Relaxed crystal structures

InSiP (Imm2), relaxed in r2SCAN+rVV10:
{"group": "Imm2", "cell": {"a": 4.006, "b": 12.09, "c": 5.801}, "sites": [["In", "4d", 0, 0.1617, 0], ["Si", "2a", 0, 0, 0.2895], ["Si", "2b", 0, 0.5, 1.0098], ["P", "4d", 0, 0.3442, 0.2271]]}

InSiSb (Imm2), relaxed in r2SCAN+rVV10:
{"group": "Imm2", "cell": {"a": 4.254, "b": 13.136, "c": 6.234}, "sites": [["In", "4d", 0, 0.1504, 0], ["Si", "2a", 0, 0, 0.2676], ["Si", "2b", 0, 0.5, 0.9633], ["Sb", "4d", 0, 0.3421, 0.2102]]}

GaSiP (Imm2), relaxed in r2SCAN+rVV10:
{"group": "Imm2", "cell": {"a": 3.839, "b": 11.506, "c": 5.451}, "sites": [["Ga", "4d", 0, 0.1655, 0], ["Si", "2a", 0, 0, 0.2664], ["Si", "2b", 0, 0.5, 0.0112], ["P", "4d", 0, 0.3362, 0.244]]}
